Relaxed structures from a DFT study of B at the Σ17 (530)[001] symmetric tilt grain boundary in bcc Mo

They can include metastable forms and reference structures, such as a clean host or a free molecule. Learned potentials proposed many of the starting structures, and made any amorphous part.

A periodic cell (BMo144), relaxed in r2SCAN with the first 24 atoms held:
145
Lattice="9.4523 0 0 4.7262 9.186 0 0 0 26.3686" pbc="T T T"
Mo 3.284 4.9 0.523
Mo 6.435 4.9 0.523
Mo 9.585 4.9 0.523
Mo 4.811 7.105 0.649
Mo 7.962 7.105 0.649
Mo 11.112 7.105 0.649
Mo 2.116 0.154 1.606
Mo 5.267 0.154 1.606
Mo 8.418 0.154 1.606
Mo 3.649 2.293 1.946
Mo 6.8 2.293 1.946
Mo 9.951 2.293 1.946
Mo 6.012 6.886 24.422
Mo 9.163 6.886 24.422
Mo 12.314 6.886 24.422
Mo 4.479 4.747 24.763
Mo 7.63 4.747 24.763
Mo 10.781 4.747 24.763
Mo 2.448 2.512 25.72
Mo 5.598 2.512 25.72
Mo 8.749 2.512 25.72
Mo 0.921 0.307 25.845
Mo 4.072 0.307 25.845
Mo 7.223 0.307 25.845
Mo 5.058 4.429 2.576
Mo 8.21 4.428 2.579
Mo 11.36 4.429 2.578
Mo 3.496 6.623 3.035
Mo 6.647 6.62 3.035
Mo 9.798 6.622 3.036
Mo 5.158 8.736 3.636
Mo 8.31 8.735 3.635
Mo 11.46 8.736 3.637
Mo 2.008 1.75 4.173
Mo 5.161 1.75 4.172
Mo 8.309 1.748 4.173
Mo 3.561 3.89 4.694
Mo 6.712 3.888 4.697
Mo 9.862 3.89 4.694
Mo 5.137 6.046 5.225
Mo 8.286 6.047 5.227
Mo 11.438 6.048 5.226
Mo 6.725 8.191 5.774
Mo 9.876 8.197 5.782
Mo 13.027 8.197 5.784
Mo 3.579 1.168 6.3
Mo 6.731 1.172 6.307
Mo 9.879 1.172 6.305
Mo 2 3.335 6.86
Mo 5.151 3.329 6.866
Mo 8.296 3.33 6.866
Mo 3.575 5.49 7.386
Mo 6.726 5.483 7.388
Mo 9.877 5.489 7.386
Mo 5.169 7.634 7.928
Mo 8.321 7.633 7.933
Mo 11.473 7.64 7.933
Mo 2.029 0.607 8.444
Mo 5.178 0.617 8.477
Mo 8.323 0.617 8.484
Mo 6.72 2.742 9.024
Mo 3.576 2.756 8.985
Mo 9.861 2.752 8.997
Mo 8.275 4.946 9.535
Mo 5.125 4.954 9.535
Mo 11.429 4.969 9.518
Mo 3.648 7.061 10.135
Mo 6.802 7.053 10.122
Mo 9.959 7.064 10.135
Mo 0.55 0.04 10.559
Mo 3.696 0.051 10.559
Mo 6.846 0.054 10.585
Mo 1.97 2.234 11.109
Mo 5.04 2.217 11.28
Mo 8.273 2.188 11.332
Mo 6.559 4.345 11.564
Mo 3.409 4.384 11.569
Mo 9.702 4.388 11.559
Mo 5.481 6.583 12.601
Mo 8.635 6.606 12.554
Mo 11.774 6.621 12.64
Mo 7.072 8.742 12.632
B 0.787 1.187 12.655
Mo 13.373 8.759 12.658
Mo 10.212 8.854 12.652
Mo 4.487 4.273 13.738
Mo 7.635 4.315 13.738
Mo 10.792 4.308 13.731
Mo 2.774 2.118 13.961
Mo 6.008 2.138 13.986
Mo 9.05 2.161 14.216
Mo 5.729 9.12 14.734
Mo 8.881 9.113 14.732
Mo 12.038 9.117 14.751
Mo 10.507 6.948 15.144
Mo 4.208 6.944 15.151
Mo 7.36 6.947 15.15
Mo 2.755 4.814 15.768
Mo 5.907 4.821 15.776
Mo 9.057 4.842 15.8
Mo 4.311 2.603 16.262
Mo 7.448 2.619 16.315
Mo 10.623 2.619 16.3
Mo 2.689 0.471 16.82
Mo 5.839 0.472 16.826
Mo 8.99 0.462 16.855
Mo 5.846 7.485 17.357
Mo 8.996 7.488 17.363
Mo 12.149 7.479 17.358
Mo 4.297 5.322 17.898
Mo 7.445 5.328 17.904
Mo 10.598 5.328 17.902
Mo 2.728 3.154 18.438
Mo 5.871 3.154 18.44
Mo 9.024 3.158 18.445
Mo 1.142 0.992 18.99
Mo 4.291 0.992 18.987
Mo 7.442 0.987 18.996
Mo 4.297 8.01 19.516
Mo 7.446 8.015 19.509
Mo 10.598 8.015 19.51
Mo 5.882 5.855 20.061
Mo 9.034 5.856 20.063
Mo 12.186 5.854 20.061
Mo 4.309 3.68 20.588
Mo 7.459 3.68 20.594
Mo 10.613 3.681 20.593
Mo 2.728 1.519 21.146
Mo 5.876 1.521 21.149
Mo 9.029 1.522 21.146
Mo 5.882 8.543 21.68
Mo 9.033 8.543 21.678
Mo 12.183 8.542 21.68
Mo 4.342 6.39 22.2
Mo 7.492 6.393 22.202
Mo 10.643 6.391 22.201
Mo 2.773 4.188 22.724
Mo 5.925 4.189 22.726
Mo 9.076 4.189 22.725
Mo 1.106 2.063 23.337
Mo 4.257 2.062 23.333
Mo 7.407 2.063 23.339
Mo 7.404 9.05 23.793
Mo 10.555 9.049 23.794
Mo 13.706 9.05 23.792

A periodic cell (BMo144), relaxed in r2SCAN with the first 24 atoms held:
145
Lattice="9.4523 0 0 4.7262 9.186 0 0 0 26.3686" pbc="T T T"
Mo 3.284 4.9 0.523
Mo 6.435 4.9 0.523
Mo 9.585 4.9 0.523
Mo 4.811 7.105 0.649
Mo 7.962 7.105 0.649
Mo 11.112 7.105 0.649
Mo 2.116 0.154 1.606
Mo 5.267 0.154 1.606
Mo 8.418 0.154 1.606
Mo 3.649 2.293 1.946
Mo 6.8 2.293 1.946
Mo 9.951 2.293 1.946
Mo 6.012 6.886 24.422
Mo 9.163 6.886 24.422
Mo 12.314 6.886 24.422
Mo 4.479 4.747 24.763
Mo 7.63 4.747 24.763
Mo 10.781 4.747 24.763
Mo 2.448 2.512 25.72
Mo 5.598 2.512 25.72
Mo 8.749 2.512 25.72
Mo 0.921 0.307 25.845
Mo 4.072 0.307 25.845
Mo 7.223 0.307 25.845
Mo 5.048 4.482 2.575
Mo 8.199 4.482 2.575
Mo 11.35 4.483 2.576
Mo 3.488 6.685 3.033
Mo 6.637 6.685 3.033
Mo 9.789 6.684 3.032
Mo 5.16 8.819 3.646
Mo 8.311 8.818 3.647
Mo 11.462 8.818 3.645
Mo 2.014 1.843 4.162
Mo 5.165 1.843 4.161
Mo 8.315 1.844 4.165
Mo 3.559 4.003 4.689
Mo 6.709 4.003 4.69
Mo 9.861 4.003 4.69
Mo 5.136 6.172 5.22
Mo 8.286 6.169 5.223
Mo 11.437 6.171 5.221
Mo 6.725 8.337 5.775
Mo 9.876 8.336 5.774
Mo 13.027 8.338 5.776
Mo 3.578 1.33 6.303
Mo 6.731 1.329 6.299
Mo 9.878 1.329 6.302
Mo 1.996 3.503 6.847
Mo 5.152 3.504 6.847
Mo 8.3 3.501 6.855
Mo 3.577 5.674 7.377
Mo 6.73 5.676 7.382
Mo 9.877 5.674 7.38
Mo 5.164 7.844 7.933
Mo 8.314 7.837 7.927
Mo 11.464 7.841 7.933
Mo 2.016 0.827 8.458
Mo 5.169 0.823 8.451
Mo 8.321 0.827 8.46
Mo 3.589 3 8.993
Mo 6.743 2.997 9
Mo 9.882 2.998 9.002
Mo 5.165 5.181 9.532
Mo 8.315 5.177 9.544
Mo 11.461 5.178 9.532
Mo 6.777 7.343 10.099
Mo 9.925 7.334 10.09
Mo 13.078 7.343 10.08
Mo 0.483 0.339 10.619
Mo 3.631 0.325 10.584
Mo 6.783 0.335 10.611
Mo 1.975 2.495 11.13
Mo 5.161 2.491 11.117
Mo 8.287 2.476 11.183
Mo 3.535 4.722 11.611
Mo 6.688 4.69 11.64
Mo 9.843 4.686 11.663
Mo 11.566 6.843 12.325
Mo 5.272 6.851 12.318
Mo 8.42 6.853 12.327
Mo 6.902 9.044 12.709
Mo 10.046 9.008 12.675
Mo 13.201 9.005 12.68
Mo 3.583 2.097 13.182
Mo 6.568 2.073 13.526
Mo 9.787 2.072 13.519
Mo 8.058 4.232 13.697
Mo 11.226 4.242 13.715
Mo 4.906 4.288 13.688
B 2.372 1.261 14.78
Mo 5.586 8.777 14.825
Mo 8.733 8.843 14.792
Mo 11.925 8.894 14.788
Mo 10.386 6.706 14.943
Mo 4.068 6.673 14.997
Mo 7.23 6.66 14.965
Mo 2.868 4.548 15.883
Mo 6.013 4.489 15.86
Mo 9.17 4.524 15.851
Mo 4.297 2.328 16.111
Mo 7.535 2.361 16.186
Mo 10.631 2.372 16.314
Mo 5.78 0.24 16.829
Mo 2.624 0.202 16.887
Mo 8.929 0.229 16.872
Mo 8.984 7.231 17.326
Mo 12.125 7.237 17.331
Mo 5.83 7.215 17.352
Mo 4.325 5.119 17.906
Mo 7.476 5.123 17.899
Mo 10.619 5.139 17.917
Mo 2.742 2.938 18.449
Mo 5.883 2.933 18.427
Mo 9.031 2.946 18.461
Mo 1.133 0.802 19.005
Mo 4.294 0.811 18.962
Mo 7.437 0.811 18.971
Mo 4.292 7.84 19.507
Mo 7.446 7.838 19.515
Mo 10.591 7.848 19.5
Mo 5.887 5.691 20.063
Mo 9.036 5.697 20.062
Mo 12.186 5.699 20.06
Mo 4.314 3.535 20.585
Mo 7.462 3.537 20.586
Mo 10.613 3.541 20.591
Mo 2.729 1.397 21.143
Mo 5.878 1.397 21.138
Mo 9.028 1.394 21.147
Mo 5.888 8.428 21.679
Mo 9.038 8.433 21.668
Mo 12.189 8.433 21.67
Mo 4.34 6.3 22.192
Mo 7.491 6.298 22.194
Mo 10.642 6.301 22.191
Mo 2.777 4.106 22.736
Mo 5.926 4.105 22.736
Mo 9.077 4.106 22.737
Mo 1.119 2.002 23.335
Mo 4.271 2.002 23.334
Mo 7.418 2.002 23.334
Mo 7.412 8.999 23.793
Mo 10.562 8.999 23.791
Mo 13.712 8.998 23.794

A periodic cell (BMo144), relaxed in r2SCAN with the first 24 atoms held:
145
Lattice="9.4523 0 0 4.7262 9.186 0 0 0 26.3686" pbc="T T T"
Mo 3.284 4.9 0.523
Mo 6.435 4.9 0.523
Mo 9.585 4.9 0.523
Mo 4.811 7.105 0.649
Mo 7.962 7.105 0.649
Mo 11.112 7.105 0.649
Mo 2.116 0.154 1.606
Mo 5.267 0.154 1.606
Mo 8.418 0.154 1.606
Mo 3.649 2.293 1.946
Mo 6.8 2.293 1.946
Mo 9.951 2.293 1.946
Mo 6.012 6.886 24.422
Mo 9.163 6.886 24.422
Mo 12.314 6.886 24.422
Mo 4.479 4.747 24.763
Mo 7.63 4.747 24.763
Mo 10.781 4.747 24.763
Mo 2.448 2.512 25.72
Mo 5.598 2.512 25.72
Mo 8.749 2.512 25.72
Mo 0.921 0.307 25.845
Mo 4.072 0.307 25.845
Mo 7.223 0.307 25.845
Mo 5.046 4.451 2.575
Mo 8.197 4.45 2.576
Mo 11.347 4.451 2.574
Mo 3.481 6.647 3.032
Mo 6.633 6.648 3.03
Mo 9.782 6.648 3.031
Mo 5.147 8.767 3.638
Mo 8.298 8.768 3.638
Mo 11.448 8.767 3.639
Mo 1.99 1.786 4.165
Mo 5.144 1.787 4.165
Mo 8.292 1.786 4.167
Mo 3.539 3.936 4.687
Mo 6.691 3.935 4.687
Mo 9.84 3.936 4.689
Mo 5.111 6.098 5.224
Mo 8.264 6.098 5.222
Mo 11.412 6.097 5.221
Mo 6.696 8.249 5.774
Mo 9.85 8.248 5.775
Mo 12.998 8.253 5.777
Mo 3.549 1.239 6.294
Mo 6.703 1.233 6.299
Mo 9.846 1.232 6.298
Mo 1.962 3.403 6.848
Mo 5.115 3.4 6.849
Mo 8.264 3.394 6.851
Mo 3.54 5.564 7.379
Mo 6.689 5.557 7.373
Mo 9.844 5.564 7.384
Mo 5.127 7.716 7.931
Mo 8.283 7.725 7.924
Mo 11.437 7.714 7.929
Mo 1.954 0.709 8.441
Mo 5.144 0.699 8.447
Mo 8.268 0.688 8.474
Mo 6.672 2.836 8.997
Mo 9.824 2.837 8.982
Mo 3.525 2.877 8.974
Mo 5.098 5.032 9.527
Mo 8.237 5.009 9.508
Mo 11.404 5.023 9.531
Mo 9.875 7.148 10.142
Mo 6.738 7.172 10.078
Mo 13.04 7.152 10.129
Mo 3.589 0.333 10.482
Mo 0.454 0.179 10.587
Mo 6.752 0.165 10.613
Mo 1.859 2.321 11.232
Mo 5.037 2.337 11.244
Mo 8.165 2.298 11.226
Mo 9.717 4.412 11.547
Mo 3.418 4.447 11.582
Mo 6.547 4.473 11.582
B 8.333 7.633 11.559
Mo 5.395 6.708 12.455
Mo 11.777 6.657 12.551
Mo 10.024 8.81 12.626
Mo 6.942 8.868 12.66
Mo 13.243 8.865 12.651
Mo 8.866 6.359 13.14
Mo 7.72 4.146 13.747
Mo 10.901 4.23 13.711
Mo 4.616 4.29 13.725
Mo 6.211 2.014 13.839
Mo 9.397 2.042 13.797
Mo 3.072 2.067 13.847
Mo 5.761 8.995 14.812
Mo 8.92 9.042 14.822
Mo 12.071 9.004 14.808
Mo 4.235 6.862 15.131
Mo 7.365 6.87 15.227
Mo 10.566 6.875 15.207
Mo 2.825 4.713 15.776
Mo 5.975 4.698 15.807
Mo 9.127 4.696 15.795
Mo 4.391 2.529 16.243
Mo 10.69 2.523 16.241
Mo 7.542 2.504 16.264
Mo 5.88 0.407 16.849
Mo 9.033 0.399 16.846
Mo 2.729 0.41 16.852
Mo 5.886 7.386 17.393
Mo 9.038 7.391 17.383
Mo 12.194 7.388 17.385
Mo 4.338 5.245 17.904
Mo 7.494 5.238 17.914
Mo 10.645 5.242 17.906
Mo 2.767 3.086 18.437
Mo 5.917 3.08 18.447
Mo 9.07 3.08 18.445
Mo 1.18 0.932 18.991
Mo 4.332 0.931 18.991
Mo 7.483 0.929 18.993
Mo 4.33 7.953 19.514
Mo 7.48 7.955 19.52
Mo 10.635 7.956 19.517
Mo 5.913 5.791 20.075
Mo 9.066 5.795 20.07
Mo 12.214 5.79 20.073
Mo 4.336 3.629 20.594
Mo 7.487 3.628 20.596
Mo 10.639 3.628 20.594
Mo 2.751 1.479 21.146
Mo 5.902 1.478 21.149
Mo 9.054 1.476 21.147
Mo 5.905 8.504 21.682
Mo 9.056 8.504 21.683
Mo 12.206 8.502 21.681
Mo 4.36 6.36 22.202
Mo 7.51 6.358 22.203
Mo 10.66 6.358 22.202
Mo 2.789 4.157 22.733
Mo 5.94 4.157 22.735
Mo 9.091 4.157 22.733
Mo 1.124 2.04 23.338
Mo 4.276 2.04 23.338
Mo 7.426 2.04 23.338
Mo 7.415 9.031 23.793
Mo 10.566 9.03 23.794
Mo 13.717 9.03 23.795

A periodic cell (BMo144), relaxed in r2SCAN with the first 24 atoms held:
145
Lattice="9.4523 0 0 4.7262 9.186 0 0 0 26.3686" pbc="T T T"
Mo 3.284 4.9 0.523
Mo 6.435 4.9 0.523
Mo 9.585 4.9 0.523
Mo 4.811 7.105 0.649
Mo 7.962 7.105 0.649
Mo 11.112 7.105 0.649
Mo 2.116 0.154 1.606
Mo 5.267 0.154 1.606
Mo 8.418 0.154 1.606
Mo 3.649 2.293 1.946
Mo 6.8 2.293 1.946
Mo 9.951 2.293 1.946
Mo 6.012 6.886 24.422
Mo 9.163 6.886 24.422
Mo 12.314 6.886 24.422
Mo 4.479 4.747 24.763
Mo 7.63 4.747 24.763
Mo 10.781 4.747 24.763
Mo 2.448 2.512 25.72
Mo 5.598 2.512 25.72
Mo 8.749 2.512 25.72
Mo 0.921 0.307 25.845
Mo 4.072 0.307 25.845
Mo 7.223 0.307 25.845
Mo 5.042 4.47 2.572
Mo 8.193 4.47 2.573
Mo 11.344 4.469 2.572
Mo 3.473 6.67 3.027
Mo 6.624 6.67 3.028
Mo 9.774 6.671 3.028
Mo 5.144 8.799 3.644
Mo 8.295 8.8 3.641
Mo 11.446 8.8 3.641
Mo 1.991 1.821 4.161
Mo 5.143 1.821 4.163
Mo 8.294 1.82 4.16
Mo 3.536 3.975 4.686
Mo 6.687 3.975 4.686
Mo 9.838 3.975 4.684
Mo 5.112 6.14 5.216
Mo 8.261 6.141 5.213
Mo 11.414 6.141 5.211
Mo 6.696 8.306 5.77
Mo 9.847 8.308 5.77
Mo 13 8.307 5.771
Mo 3.545 1.297 6.3
Mo 6.697 1.297 6.298
Mo 9.846 1.299 6.303
Mo 1.963 3.46 6.848
Mo 8.259 3.457 6.846
Mo 5.111 3.461 6.854
Mo 3.54 5.625 7.369
Mo 6.682 5.624 7.367
Mo 9.838 5.631 7.362
Mo 5.121 7.787 7.919
Mo 8.269 7.795 7.917
Mo 11.424 7.798 7.91
Mo 1.967 0.78 8.451
Mo 5.115 0.787 8.46
Mo 8.265 0.786 8.463
Mo 3.523 2.936 9.007
Mo 6.668 2.938 8.998
Mo 9.825 2.951 9.006
Mo 5.106 5.108 9.545
Mo 8.231 5.117 9.502
Mo 11.43 5.13 9.498
Mo 9.886 7.312 10.041
Mo 6.731 7.258 10.068
Mo 13.036 7.255 10.066
Mo 0.44 0.248 10.564
Mo 3.58 0.274 10.58
Mo 6.732 0.268 10.582
Mo 1.881 2.421 11.185
Mo 5.039 2.407 11.235
Mo 8.217 2.404 11.228
Mo 9.776 4.827 11.508
Mo 3.441 4.599 11.629
Mo 6.594 4.593 11.643
Mo 5.258 6.781 12.34
Mo 11.567 6.812 12.336
Mo 8.368 6.831 12.35
B 9.727 3.011 12.619
Mo 6.874 8.949 12.629
Mo 10.022 8.934 12.632
Mo 13.173 8.909 12.622
Mo 4.771 4.246 13.713
Mo 8.014 4.201 13.676
Mo 11.09 4.25 13.738
Mo 3.081 2.047 13.843
Mo 6.216 2.05 13.771
Mo 9.195 1.807 14.219
Mo 5.728 8.852 14.819
Mo 8.86 8.933 14.79
Mo 11.997 8.892 14.79
Mo 4.136 6.736 15.028
Mo 7.314 6.74 15.037
Mo 10.447 6.75 15.018
Mo 6.022 4.584 15.829
Mo 2.876 4.591 15.865
Mo 9.168 4.602 15.852
Mo 4.407 2.43 16.227
Mo 1.275 2.433 16.298
Mo 7.536 2.432 16.287
Mo 2.72 0.298 16.844
Mo 5.867 0.3 16.834
Mo 9.014 0.277 16.879
Mo 9.031 7.296 17.344
Mo 5.883 7.287 17.358
Mo 12.183 7.296 17.353
Mo 4.356 5.172 17.907
Mo 7.503 5.173 17.907
Mo 10.654 5.179 17.911
Mo 2.778 2.994 18.466
Mo 5.925 2.995 18.455
Mo 9.077 2.994 18.459
Mo 1.185 0.847 18.992
Mo 7.482 0.849 18.993
Mo 4.337 0.854 18.981
Mo 4.334 7.879 19.519
Mo 7.485 7.884 19.507
Mo 10.635 7.889 19.504
Mo 5.92 5.735 20.069
Mo 9.07 5.736 20.067
Mo 12.22 5.736 20.07
Mo 4.344 3.572 20.595
Mo 7.491 3.573 20.597
Mo 10.644 3.574 20.6
Mo 9.059 1.424 21.148
Mo 2.758 1.423 21.151
Mo 5.908 1.422 21.151
Mo 5.91 8.457 21.679
Mo 9.061 8.458 21.676
Mo 12.211 8.457 21.679
Mo 4.361 6.32 22.199
Mo 7.513 6.322 22.197
Mo 10.662 6.323 22.196
Mo 2.79 4.125 22.739
Mo 5.942 4.125 22.738
Mo 9.093 4.125 22.739
Mo 1.13 2.016 23.341
Mo 4.279 2.015 23.339
Mo 7.432 2.015 23.341
Mo 7.42 9.008 23.795
Mo 10.57 9.008 23.795
Mo 13.722 9.008 23.794

A periodic cell (BMo144), relaxed in r2SCAN with the first 24 atoms held:
145
Lattice="9.4523 0 0 4.7262 9.186 0 0 0 26.3686" pbc="T T T"
Mo 3.284 4.9 0.523
Mo 6.435 4.9 0.523
Mo 9.585 4.9 0.523
Mo 4.811 7.105 0.649
Mo 7.962 7.105 0.649
Mo 11.112 7.105 0.649
Mo 2.116 0.154 1.606
Mo 5.267 0.154 1.606
Mo 8.418 0.154 1.606
Mo 3.649 2.293 1.946
Mo 6.8 2.293 1.946
Mo 9.951 2.293 1.946
Mo 6.012 6.886 24.422
Mo 9.163 6.886 24.422
Mo 12.314 6.886 24.422
Mo 4.479 4.747 24.763
Mo 7.63 4.747 24.763
Mo 10.781 4.747 24.763
Mo 2.448 2.512 25.72
Mo 5.598 2.512 25.72
Mo 8.749 2.512 25.72
Mo 0.921 0.307 25.845
Mo 4.072 0.307 25.845
Mo 7.223 0.307 25.845
Mo 5.05 4.42 2.573
Mo 8.201 4.422 2.576
Mo 11.351 4.423 2.573
Mo 3.49 6.618 3.03
Mo 6.641 6.618 3.032
Mo 9.789 6.617 3.032
Mo 5.148 8.732 3.635
Mo 8.297 8.729 3.632
Mo 11.448 8.73 3.632
Mo 1.991 1.742 4.173
Mo 5.144 1.741 4.175
Mo 8.296 1.742 4.173
Mo 3.544 3.878 4.691
Mo 6.695 3.881 4.693
Mo 9.842 3.876 4.693
Mo 5.114 6.03 5.214
Mo 8.259 6.033 5.221
Mo 11.413 6.038 5.216
Mo 6.702 8.182 5.775
Mo 9.851 8.182 5.774
Mo 13.003 8.187 5.769
Mo 3.549 1.156 6.299
Mo 6.698 1.163 6.303
Mo 9.849 1.162 6.311
Mo 1.962 3.32 6.856
Mo 5.117 3.315 6.863
Mo 8.259 3.31 6.861
Mo 3.556 5.481 7.364
Mo 6.696 5.461 7.39
Mo 9.827 5.468 7.372
Mo 5.135 7.597 7.897
Mo 8.286 7.601 7.922
Mo 11.432 7.635 7.904
Mo 1.996 0.58 8.455
Mo 5.136 0.595 8.463
Mo 8.275 0.587 8.467
Mo 3.525 2.737 8.99
Mo 6.673 2.719 9.032
Mo 9.83 2.705 9.052
Mo 11.394 5.058 9.438
Mo 5.079 4.928 9.536
Mo 8.236 4.908 9.552
Mo 3.626 7.039 10.146
Mo 6.78 7.01 10.133
Mo 9.915 7.061 10.148
Mo 3.667 0.017 10.531
B 1.923 3.129 10.486
Mo 5.213 9.109 10.484
Mo 11.518 9.184 10.542
Mo 4.93 2.193 11.306
Mo 8.016 2.151 11.377
Mo 3.339 4.333 11.585
Mo 6.495 4.34 11.587
Mo 9.703 4.292 11.56
Mo 1.429 1.781 12.051
Mo 5.492 6.623 12.626
Mo 8.677 6.55 12.613
Mo 13.461 8.832 12.645
Mo 11.815 6.65 12.68
Mo 7.204 8.688 12.674
Mo 10.269 8.864 12.666
Mo 4.506 4.306 13.739
Mo 7.644 4.315 13.748
Mo 10.795 4.369 13.767
Mo 6.04 2.162 14.014
Mo 2.905 2.172 14.149
Mo 9.145 2.194 14.117
Mo 5.811 9.162 14.715
Mo 12.108 9.158 14.734
Mo 8.956 9.137 14.761
Mo 4.259 6.985 15.146
Mo 7.404 6.96 15.184
Mo 10.559 6.985 15.158
Mo 5.94 4.841 15.785
Mo 2.795 4.858 15.796
Mo 9.091 4.855 15.795
Mo 4.366 2.634 16.308
Mo 7.506 2.636 16.308
Mo 10.666 2.646 16.305
Mo 2.739 0.486 16.848
Mo 5.897 0.491 16.838
Mo 9.048 0.49 16.831
Mo 5.889 7.508 17.361
Mo 9.039 7.504 17.375
Mo 12.194 7.51 17.365
Mo 4.334 5.349 17.909
Mo 7.481 5.346 17.913
Mo 10.634 5.348 17.913
Mo 5.913 3.172 18.448
Mo 2.763 3.175 18.453
Mo 9.059 3.173 18.45
Mo 1.173 1.009 18.996
Mo 4.325 1.007 19.002
Mo 7.479 1.004 18.999
Mo 4.327 8.031 19.516
Mo 7.477 8.029 19.519
Mo 10.63 8.031 19.517
Mo 5.909 5.869 20.067
Mo 9.061 5.869 20.07
Mo 12.212 5.87 20.068
Mo 4.333 3.695 20.598
Mo 7.485 3.693 20.598
Mo 10.634 3.694 20.6
Mo 2.749 1.53 21.152
Mo 5.899 1.531 21.153
Mo 9.051 1.531 21.151
Mo 5.899 8.552 21.683
Mo 9.051 8.553 21.684
Mo 12.201 8.552 21.681
Mo 4.358 6.401 22.205
Mo 7.509 6.401 22.206
Mo 10.66 6.402 22.206
Mo 2.787 4.196 22.726
Mo 5.938 4.195 22.729
Mo 9.088 4.195 22.728
Mo 1.116 2.068 23.34
Mo 4.266 2.067 23.338
Mo 7.416 2.067 23.338
Mo 7.411 9.053 23.795
Mo 10.562 9.055 23.795
Mo 13.713 9.054 23.795

A periodic cell (Mo144), relaxed in r2SCAN with the first 24 atoms held:
144
Lattice="9.4523 0 0 4.7262 9.186 0 0 0 26.3686" pbc="T T T"
Mo 3.284 4.9 0.523
Mo 6.435 4.9 0.523
Mo 9.585 4.9 0.523
Mo 4.811 7.105 0.649
Mo 7.962 7.105 0.649
Mo 11.112 7.105 0.649
Mo 2.116 0.154 1.606
Mo 5.267 0.154 1.606
Mo 8.418 0.154 1.606
Mo 3.649 2.293 1.946
Mo 6.8 2.293 1.946
Mo 9.951 2.293 1.946
Mo 6.012 6.886 24.422
Mo 9.163 6.886 24.422
Mo 12.314 6.886 24.422
Mo 4.479 4.747 24.763
Mo 7.63 4.747 24.763
Mo 10.781 4.747 24.763
Mo 2.448 2.512 25.72
Mo 5.598 2.512 25.72
Mo 8.749 2.512 25.72
Mo 0.921 0.307 25.845
Mo 4.072 0.307 25.845
Mo 7.223 0.307 25.845
Mo 5.047 4.443 2.581
Mo 8.198 4.443 2.581
Mo 11.348 4.443 2.581
Mo 3.48 6.637 3.041
Mo 6.631 6.637 3.041
Mo 9.782 6.637 3.041
Mo 5.145 8.755 3.645
Mo 8.295 8.755 3.645
Mo 11.446 8.755 3.645
Mo 1.99 1.77 4.176
Mo 5.141 1.77 4.176
Mo 8.292 1.77 4.176
Mo 3.54 3.914 4.7
Mo 6.69 3.914 4.699
Mo 9.841 3.914 4.7
Mo 5.112 6.074 5.235
Mo 8.262 6.074 5.235
Mo 11.413 6.074 5.235
Mo 6.697 8.227 5.791
Mo 9.848 8.227 5.791
Mo 12.999 8.227 5.791
Mo 3.548 1.206 6.315
Mo 6.699 1.206 6.315
Mo 9.849 1.206 6.315
Mo 1.963 3.366 6.872
Mo 5.114 3.366 6.872
Mo 8.264 3.366 6.872
Mo 3.54 5.529 7.395
Mo 6.69 5.529 7.395
Mo 9.841 5.529 7.395
Mo 5.126 7.682 7.948
Mo 8.277 7.682 7.948
Mo 11.427 7.682 7.948
Mo 1.972 0.659 8.486
Mo 5.123 0.659 8.486
Mo 8.273 0.659 8.486
Mo 3.52 2.803 9.013
Mo 6.671 2.803 9.013
Mo 9.822 2.803 9.013
Mo 5.091 5.003 9.542
Mo 8.242 5.003 9.542
Mo 11.393 5.003 9.542
Mo 6.758 7.122 10.142
Mo 9.909 7.122 10.142
Mo 13.06 7.122 10.142
Mo 0.468 0.129 10.599
Mo 3.619 0.13 10.599
Mo 6.769 0.129 10.599
Mo 1.859 2.28 11.249
Mo 5.01 2.28 11.249
Mo 8.16 2.281 11.249
Mo 3.392 4.427 11.581
Mo 6.543 4.427 11.581
Mo 9.694 4.426 11.581
Mo 5.427 6.668 12.537
Mo 8.579 6.667 12.537
Mo 11.729 6.668 12.538
Mo 6.964 8.864 12.658
Mo 10.115 8.864 12.658
Mo 13.266 8.865 12.658
Mo 4.591 4.278 13.71
Mo 7.742 4.278 13.709
Mo 10.892 4.278 13.71
Mo 3.055 2.083 13.851
Mo 6.205 2.084 13.851
Mo 9.356 2.084 13.852
Mo 5.759 9.032 14.787
Mo 8.91 9.032 14.787
Mo 12.061 9.032 14.787
Mo 4.231 6.889 15.13
Mo 7.382 6.889 15.13
Mo 10.532 6.889 15.13
Mo 2.824 4.742 15.769
Mo 5.975 4.742 15.768
Mo 9.126 4.742 15.769
Mo 4.391 2.546 16.228
Mo 7.541 2.546 16.228
Mo 10.692 2.546 16.228
Mo 2.727 0.424 16.829
Mo 5.878 0.424 16.829
Mo 9.028 0.424 16.829
Mo 5.883 7.412 17.359
Mo 9.033 7.412 17.36
Mo 12.184 7.412 17.359
Mo 4.337 5.265 17.884
Mo 7.488 5.265 17.884
Mo 10.639 5.265 17.884
Mo 2.764 3.102 18.422
Mo 5.914 3.102 18.422
Mo 9.065 3.102 18.422
Mo 1.179 0.949 18.974
Mo 4.33 0.949 18.974
Mo 7.481 0.949 18.974
Mo 4.329 7.969 19.499
Mo 7.479 7.969 19.499
Mo 10.63 7.969 19.499
Mo 5.912 5.81 20.054
Mo 9.063 5.81 20.055
Mo 12.213 5.81 20.054
Mo 4.335 3.644 20.58
Mo 7.485 3.644 20.58
Mo 10.636 3.644 20.58
Mo 2.751 1.49 21.133
Mo 5.901 1.49 21.133
Mo 9.052 1.49 21.133
Mo 5.903 8.514 21.67
Mo 9.054 8.514 21.67
Mo 12.205 8.514 21.67
Mo 4.358 6.368 22.193
Mo 7.508 6.368 22.193
Mo 10.659 6.368 22.193
Mo 2.787 4.168 22.723
Mo 5.938 4.168 22.723
Mo 9.089 4.168 22.723
Mo 1.122 2.046 23.33
Mo 4.273 2.046 23.33
Mo 7.424 2.046 23.33
Mo 7.415 9.037 23.787
Mo 10.566 9.037 23.787
Mo 13.717 9.037 23.786
